Relaxed structures from a DFT study of the C vacancy at the C core of the Lomer edge dislocation in SiC (F-43m)

They can include metastable forms and reference structures, such as a clean host or a free molecule. Learned potentials proposed many of the starting structures, and made any amorphous part.

The defect in the dipole's cell (C279Si280, charge +1, net moment 1 μB), relaxed in r2SCAN:
559
Lattice="15.3561 -15.482 -1.5404 15.3562 15.482 1.5401 0 0 12.3218" pbc="T T T"
Si 15.339 -13.816 0.002
C 16.982 -12.722 0.001
C 13.941 -12.645 0.002
Si 15.753 -9.396 0.001
Si 18.832 -9.44 0
Si 12.743 -9.319 0
Si 9.731 -9.211 -0.002
C 14.279 -8.267 0
C 17.315 -8.304 0
C 20.433 -8.349 0
C 8.189 -8.204 -0.001
C 11.271 -8.215 0
Si 6.65 -5.166 0
Si 9.725 -5.165 0
Si 12.731 -5.076 0
Si 15.724 -4.993 0
Si 18.809 -4.953 0
Si 21.957 -4.875 0
Si 25.119 -4.866 0
C 8.187 -4.181 0
C 5.18 -4.063 0
C 11.194 -4.063 0
C 14.158 -3.91 0
C 17.205 -3.864 0
C 20.325 -3.794 0
C 26.747 -3.77 0
C 23.537 -3.676 0
Si 7.04 -1.042 0
Si 9.336 -1.042 0
Si 4.188 -0.679 0
Si 12.187 -0.678 0
Si 1.149 -0.583 0
Si 15.225 -0.585 0
Si 18.297 -0.526 0
Si 28.785 -0.514 0
Si 21.422 -0.424 0
Si 25.659 -0.222 0
C 15.077 -14.903 1.54
Si 14.09 -11.561 1.544
Si 17.134 -11.63 1.541
C 18.765 -10.558 1.541
C 15.672 -10.488 1.542
C 12.685 -10.378 1.539
Si 8.188 -7.189 1.54
Si 11.271 -7.191 1.54
Si 14.286 -7.198 1.541
Si 17.323 -7.194 1.541
Si 20.433 -7.201 1.54
Si 23.543 -7.2 1.54
C 6.642 -6.183 1.54
C 9.733 -6.183 1.54
C 12.775 -6.124 1.541
C 15.784 -6.085 1.541
C 18.862 -6.076 1.541
C 21.986 -6.028 1.54
Si 8.187 -3.177 1.541
Si 5.253 -3.02 1.541
Si 11.121 -3.02 1.541
Si 14.031 -2.825 1.541
Si 17.079 -2.765 1.542
Si 20.228 -2.681 1.546
Si 26.841 -2.636 1.524
Si 23.52 -2.517 1.529
C 6.772 -2.051 1.541
C 9.602 -2.051 1.541
C 3.935 -1.76 1.541
C 12.439 -1.76 1.54
C 15.452 -1.672 1.54
C 18.538 -1.616 1.541
C 28.544 -1.601 1.538
C 21.734 -1.492 1.543
C 25.319 -1.404 1.516
Si 6.242 1.436 1.54
Si 10.136 1.436 1.541
Si 3.062 1.599 1.541
Si 13.318 1.599 1.541
Si 16.401 1.663 1.541
Si 19.415 1.76 1.543
Si 27.699 1.77 1.55
Si 22.232 2.063 1.544
C 8.188 2.411 1.54
C 4.788 2.657 1.54
C 11.59 2.658 1.54
C 14.753 2.759 1.541
C 17.802 2.832 1.542
C 20.69 3.047 1.55
C 26.413 3.042 1.537
C 23.564 3.262 1.503
Si 6.624 5.95 1.54
Si 9.752 5.951 1.54
Si 12.9 6.044 1.54
Si 15.98 6.087 1.541
Si 18.991 6.159 1.541
Si 22.005 6.265 1.537
C 8.188 7.119 1.54
C 11.297 7.137 1.54
C 14.415 7.182 1.54
C 17.454 7.215 1.54
C 20.464 7.264 1.539
Si 19 10.406 1.54
Si 12.912 10.543 1.54
Si 16.003 10.493 1.54
C 14.521 11.626 1.54
C 17.571 11.573 1.54
Si 24.886 2.073 1.578
Si 15.325 -13.819 3.081
C 13.924 -12.652 3.081
C 16.975 -12.724 3.081
Si 15.752 -9.396 3.082
Si 18.831 -9.44 3.081
Si 12.741 -9.321 3.082
Si 9.728 -9.217 3.078
C 14.277 -8.268 3.081
C 17.315 -8.305 3.081
C 20.433 -8.349 3.081
C 8.188 -8.208 3.078
C 11.268 -8.218 3.079
Si 6.651 -5.167 3.081
Si 9.724 -5.166 3.081
Si 12.731 -5.076 3.081
Si 15.725 -4.992 3.082
Si 18.811 -4.953 3.083
Si 21.96 -4.873 3.078
Si 25.119 -4.865 3.075
C 8.187 -4.181 3.081
C 5.181 -4.064 3.081
C 11.194 -4.064 3.081
C 14.159 -3.91 3.081
C 17.207 -3.864 3.082
C 20.327 -3.795 3.084
C 26.744 -3.765 3.07
C 23.542 -3.672 3.073
Si 7.039 -1.041 3.081
Si 9.337 -1.041 3.081
Si 4.184 -0.678 3.081
Si 12.193 -0.678 3.081
Si 1.136 -0.583 3.081
Si 15.241 -0.584 3.081
Si 18.341 -0.518 3.08
Si 28.748 -0.512 3.082
Si 21.529 -0.373 3.079
Si 25.554 -0.366 3.089
C 5.902 0.377 3.08
C 10.475 0.377 3.081
C 2.806 0.516 3.08
C 13.571 0.515 3.08
C 16.656 0.576 3.08
C 19.753 0.669 3.079
C 27.337 0.679 3.08
C 24.34 1.039 3.07
C 22.731 1.05 3.078
Si 8.189 3.581 3.081
Si 4.913 3.764 3.081
Si 11.464 3.764 3.081
Si 14.601 3.853 3.081
Si 17.649 3.919 3.082
Si 20.599 4.095 3.082
Si 26.49 4.101 3.087
Si 23.553 4.262 3.069
C 6.599 4.788 3.081
C 9.778 4.789 3.081
C 12.967 4.926 3.081
C 16.062 4.995 3.081
C 19.05 5.106 3.083
C 22.023 5.245 3.069
C 25.075 5.251 3.072
Si 11.295 8.287 3.08
Si 14.405 8.294 3.08
Si 17.444 8.284 3.081
Si 20.461 8.288 3.08
C 12.863 9.417 3.079
C 15.945 9.401 3.08
C 18.957 9.358 3.08
C 9.741 9.46 3.079
Si 14.647 12.725 3.081
Si 17.698 12.658 3.081
C 16.277 13.813 3.08
C 15.074 -14.905 4.621
Si 14.083 -11.564 4.621
Si 17.13 -11.631 4.621
C 18.764 -10.559 4.621
C 15.669 -10.49 4.621
C 12.681 -10.379 4.621
Si 8.188 -7.192 4.621
Si 11.269 -7.194 4.621
Si 14.286 -7.199 4.621
Si 17.324 -7.194 4.621
Si 20.434 -7.2 4.62
Si 23.544 -7.199 4.619
C 6.643 -6.185 4.621
C 9.733 -6.185 4.621
C 12.774 -6.126 4.621
C 15.784 -6.086 4.621
C 18.863 -6.076 4.622
C 21.988 -6.027 4.619
Si 8.188 -3.177 4.621
Si 5.253 -3.02 4.621
Si 11.122 -3.019 4.621
Si 14.035 -2.824 4.621
Si 17.088 -2.761 4.621
Si 20.244 -2.669 4.622
Si 26.839 -2.661 4.62
Si 23.537 -2.532 4.62
C 6.772 -2.051 4.621
C 9.603 -2.051 4.621
C 3.933 -1.76 4.621
C 12.442 -1.76 4.621
C 15.459 -1.672 4.621
C 18.551 -1.613 4.621
C 28.536 -1.607 4.62
C 21.762 -1.48 4.62
C 25.322 -1.475 4.621
Si 6.24 1.436 4.621
Si 10.138 1.436 4.621
Si 3.056 1.598 4.621
Si 13.322 1.599 4.621
Si 16.41 1.662 4.621
Si 19.43 1.754 4.621
Si 27.663 1.758 4.623
Si 22.252 2.078 4.621
Si 24.839 2.089 4.625
C 8.188 2.411 4.621
C 4.785 2.657 4.621
C 11.592 2.658 4.621
C 14.758 2.758 4.621
C 17.811 2.828 4.62
C 20.7 3.039 4.62
C 26.392 3.042 4.619
C 23.545 3.31 4.615
Si 6.624 5.95 4.621
Si 9.752 5.951 4.621
Si 12.9 6.044 4.621
Si 15.98 6.087 4.621
Si 18.991 6.159 4.621
Si 22.007 6.259 4.616
C 8.188 7.119 4.62
C 11.297 7.138 4.62
C 14.415 7.182 4.62
C 17.454 7.216 4.621
C 20.467 7.261 4.618
Si 19 10.405 4.621
Si 12.911 10.546 4.616
Si 16.003 10.493 4.621
C 14.52 11.626 4.62
C 17.572 11.573 4.621
Si 15.326 -13.819 6.16
C 13.924 -12.653 6.161
C 16.976 -12.724 6.161
Si 15.752 -9.397 6.16
Si 18.832 -9.44 6.16
Si 12.741 -9.321 6.16
Si 9.728 -9.217 6.164
C 14.277 -8.269 6.161
C 17.315 -8.305 6.16
C 20.434 -8.348 6.161
C 8.188 -8.208 6.163
C 11.268 -8.218 6.163
Si 6.651 -5.167 6.161
Si 9.725 -5.166 6.161
Si 12.732 -5.076 6.161
Si 15.727 -4.991 6.161
Si 18.815 -4.949 6.161
Si 21.963 -4.875 6.161
Si 25.122 -4.871 6.161
C 8.188 -4.181 6.161
C 5.181 -4.063 6.161
C 11.195 -4.063 6.161
C 14.16 -3.91 6.161
C 17.21 -3.862 6.161
C 20.333 -3.79 6.161
C 26.751 -3.782 6.161
C 23.542 -3.683 6.161
Si 7.039 -1.041 6.161
Si 9.337 -1.041 6.161
Si 4.183 -0.678 6.161
Si 12.194 -0.678 6.161
Si 1.134 -0.583 6.161
Si 15.243 -0.584 6.161
Si 18.346 -0.518 6.161
Si 28.744 -0.514 6.161
Si 21.539 -0.369 6.161
Si 25.548 -0.368 6.161
C 5.901 0.377 6.161
C 10.476 0.377 6.161
C 2.804 0.515 6.161
C 13.572 0.515 6.161
C 16.659 0.575 6.161
C 19.756 0.67 6.161
C 27.332 0.674 6.161
C 22.727 1.06 6.161
C 24.356 1.057 6.161
Si 8.189 3.581 6.161
Si 4.912 3.763 6.161
Si 11.465 3.764 6.161
Si 14.603 3.852 6.161
Si 17.652 3.916 6.161
Si 20.605 4.092 6.161
Si 26.484 4.099 6.161
Si 23.544 4.279 6.161
C 6.599 4.788 6.161
C 9.778 4.789 6.161
C 12.968 4.926 6.161
C 16.063 4.994 6.161
C 19.053 5.102 6.161
C 22.015 5.256 6.161
C 25.074 5.258 6.161
Si 11.295 8.288 6.159
Si 14.404 8.295 6.159
Si 17.444 8.285 6.161
Si 20.464 8.284 6.161
C 12.862 9.419 6.158
C 15.945 9.401 6.161
C 18.959 9.355 6.161
C 9.742 9.461 6.158
Si 14.643 12.725 6.161
Si 17.696 12.658 6.161
C 16.273 13.812 6.161
C 15.077 -14.903 7.701
Si 14.09 -11.561 7.697
Si 17.134 -11.63 7.7
C 18.766 -10.558 7.701
C 15.672 -10.488 7.7
C 12.685 -10.379 7.702
Si 8.188 -7.189 7.702
Si 11.271 -7.191 7.701
Si 14.287 -7.198 7.7
Si 17.324 -7.194 7.7
Si 20.434 -7.2 7.701
Si 23.544 -7.199 7.702
C 6.642 -6.183 7.701
C 9.733 -6.183 7.701
C 12.775 -6.124 7.701
C 15.785 -6.085 7.7
C 18.864 -6.076 7.7
C 21.988 -6.027 7.702
Si 8.188 -3.177 7.701
Si 5.253 -3.02 7.701
Si 11.123 -3.019 7.701
Si 14.035 -2.824 7.701
Si 17.088 -2.761 7.701
Si 20.245 -2.669 7.7
Si 26.839 -2.661 7.701
Si 23.537 -2.532 7.702
C 6.772 -2.051 7.701
C 9.603 -2.051 7.701
C 3.933 -1.76 7.701
C 12.442 -1.76 7.701
C 15.459 -1.672 7.701
C 18.551 -1.613 7.701
C 28.536 -1.607 7.702
C 21.762 -1.48 7.702
C 25.322 -1.476 7.701
Si 6.24 1.436 7.701
Si 10.138 1.436 7.701
Si 3.056 1.598 7.701
Si 13.322 1.598 7.701
Si 16.41 1.662 7.701
Si 19.43 1.754 7.701
Si 27.663 1.758 7.698
Si 22.252 2.078 7.701
Si 24.839 2.089 7.697
C 8.188 2.412 7.701
C 4.785 2.657 7.701
C 11.592 2.658 7.701
C 14.758 2.758 7.701
C 17.811 2.828 7.701
C 20.7 3.04 7.702
C 26.392 3.042 7.702
C 23.545 3.31 7.706
Si 6.624 5.951 7.701
Si 9.753 5.952 7.701
Si 12.9 6.045 7.701
Si 15.979 6.088 7.701
Si 18.991 6.159 7.7
Si 22.007 6.259 7.706
C 8.188 7.12 7.701
C 11.297 7.139 7.701
C 14.414 7.184 7.701
C 17.454 7.216 7.7
C 20.467 7.261 7.704
Si 19 10.405 7.701
Si 12.913 10.54 7.701
Si 16.003 10.494 7.701
C 14.52 11.625 7.701
C 17.571 11.573 7.701
Si 15.339 -13.817 9.24
C 16.983 -12.722 9.241
C 13.941 -12.645 9.239
Si 15.754 -9.396 9.24
Si 18.832 -9.44 9.241
Si 12.743 -9.319 9.241
Si 9.731 -9.211 9.244
C 14.279 -8.268 9.241
C 17.316 -8.304 9.241
C 20.434 -8.348 9.241
C 8.189 -8.204 9.243
C 11.271 -8.215 9.242
Si 6.65 -5.166 9.241
Si 9.725 -5.165 9.241
Si 12.731 -5.075 9.241
Si 15.725 -4.992 9.24
Si 18.811 -4.953 9.239
Si 21.96 -4.873 9.243
Si 25.119 -4.865 9.246
C 8.187 -4.181 9.241
C 5.18 -4.063 9.241
C 11.195 -4.063 9.241
C 14.159 -3.91 9.241
C 17.207 -3.864 9.24
C 20.327 -3.795 9.238
C 23.542 -3.672 9.249
Si 7.039 -1.041 9.241
Si 9.337 -1.041 9.241
Si 4.184 -0.678 9.241
Si 12.193 -0.678 9.241
Si 1.136 -0.583 9.241
Si 15.241 -0.584 9.241
Si 18.341 -0.518 9.242
Si 28.748 -0.512 9.24
Si 21.529 -0.373 9.243
Si 25.554 -0.366 9.233
C 5.902 0.377 9.241
C 10.475 0.377 9.241
C 2.806 0.516 9.242
C 13.571 0.515 9.241
C 16.656 0.576 9.242
C 19.753 0.669 9.243
C 27.337 0.679 9.242
C 22.73 1.05 9.243
Si 8.189 3.581 9.241
Si 4.914 3.764 9.241
Si 11.464 3.765 9.241
Si 14.601 3.853 9.241
Si 17.648 3.919 9.24
Si 20.599 4.095 9.24
Si 26.49 4.101 9.235
C 6.599 4.788 9.241
C 9.778 4.79 9.241
C 12.967 4.926 9.241
C 16.061 4.995 9.24
C 19.05 5.106 9.239
C 25.075 5.251 9.25
Si 11.295 8.287 9.243
Si 14.404 8.295 9.243
Si 17.444 8.284 9.241
Si 20.461 8.288 9.242
C 12.862 9.419 9.244
C 15.945 9.401 9.242
C 18.957 9.358 9.241
C 9.742 9.461 9.244
Si 14.643 12.725 9.241
Si 17.696 12.658 9.241
C 16.273 13.812 9.241
C 26.744 -3.766 9.252
C 24.34 1.039 9.252
Si 23.553 4.262 9.253
C 22.023 5.244 9.253
Si 24.886 2.072 10.745
C 15.097 -14.9 10.782
Si 14.092 -11.559 10.782
Si 17.136 -11.629 10.782
C 18.767 -10.558 10.781
C 15.674 -10.488 10.782
C 12.687 -10.377 10.782
Si 8.188 -7.187 10.782
Si 11.272 -7.19 10.782
Si 14.287 -7.198 10.781
Si 17.323 -7.194 10.781
Si 20.433 -7.201 10.782
Si 23.543 -7.2 10.782
C 6.642 -6.182 10.782
C 9.734 -6.182 10.782
C 12.776 -6.123 10.781
C 15.785 -6.085 10.781
C 18.863 -6.076 10.781
C 21.986 -6.028 10.782
Si 8.187 -3.177 10.782
Si 5.253 -3.02 10.781
Si 11.121 -3.019 10.781
Si 14.032 -2.825 10.781
Si 17.079 -2.765 10.78
Si 20.228 -2.681 10.776
Si 26.841 -2.636 10.797
Si 23.52 -2.517 10.793
C 6.772 -2.051 10.781
C 9.602 -2.051 10.781
C 3.935 -1.76 10.782
C 12.44 -1.76 10.782
C 15.453 -1.672 10.782
C 18.538 -1.616 10.781
C 28.544 -1.601 10.784
C 21.734 -1.492 10.778
C 25.318 -1.404 10.805
Si 6.242 1.436 10.781
Si 10.136 1.436 10.781
Si 3.062 1.599 10.781
Si 13.318 1.599 10.781
Si 16.401 1.663 10.781
Si 19.415 1.76 10.778
Si 27.699 1.77 10.772
Si 22.232 2.063 10.778
C 8.188 2.411 10.781
C 4.788 2.657 10.781
C 11.59 2.658 10.781
C 14.753 2.76 10.781
C 17.802 2.832 10.78
C 20.69 3.047 10.772
C 26.413 3.042 10.785
C 23.564 3.262 10.819
Si 6.624 5.95 10.782
Si 9.752 5.952 10.782
Si 12.9 6.044 10.782
Si 15.979 6.087 10.781
Si 18.991 6.159 10.781
Si 22.005 6.265 10.785
C 8.188 7.119 10.782
C 11.297 7.138 10.782
C 14.415 7.182 10.782
C 17.454 7.216 10.782
C 20.464 7.264 10.782
Si 18.999 10.406 10.781
Si 12.911 10.545 10.787
Si 16.003 10.493 10.782
C 14.52 11.626 10.782
C 17.571 11.573 10.781
C 5.904 0.377 12.322
C 10.472 0.378 12.322
C 2.813 0.516 12.322
C 13.562 0.516 12.322
C 16.633 0.577 12.322
C 19.675 0.674 12.322
C 27.41 0.7 12.322
C 22.379 1.082 12.321
Si 8.189 3.581 12.322
Si 4.915 3.764 12.322
Si 11.464 3.764 12.322
Si 14.6 3.853 12.322
Si 17.648 3.919 12.322
Si 20.603 4.092 12.322
Si 26.493 4.106 12.322
Si 23.55 4.276 12.322
C 6.599 4.788 12.322
C 9.777 4.789 12.322
C 12.967 4.926 12.322
C 16.061 4.994 12.322
C 19.052 5.103 12.322
C 22.02 5.25 12.322
C 25.077 5.257 12.322
Si 11.295 8.287 12.323
Si 14.405 8.294 12.322
Si 17.444 8.284 12.322
Si 20.46 8.289 12.322
C 12.863 9.417 12.323
C 15.945 9.401 12.322
C 18.956 9.358 12.322
C 9.741 9.46 12.324
Si 14.647 12.725 12.321
Si 17.698 12.658 12.322
C 16.276 13.813 12.322
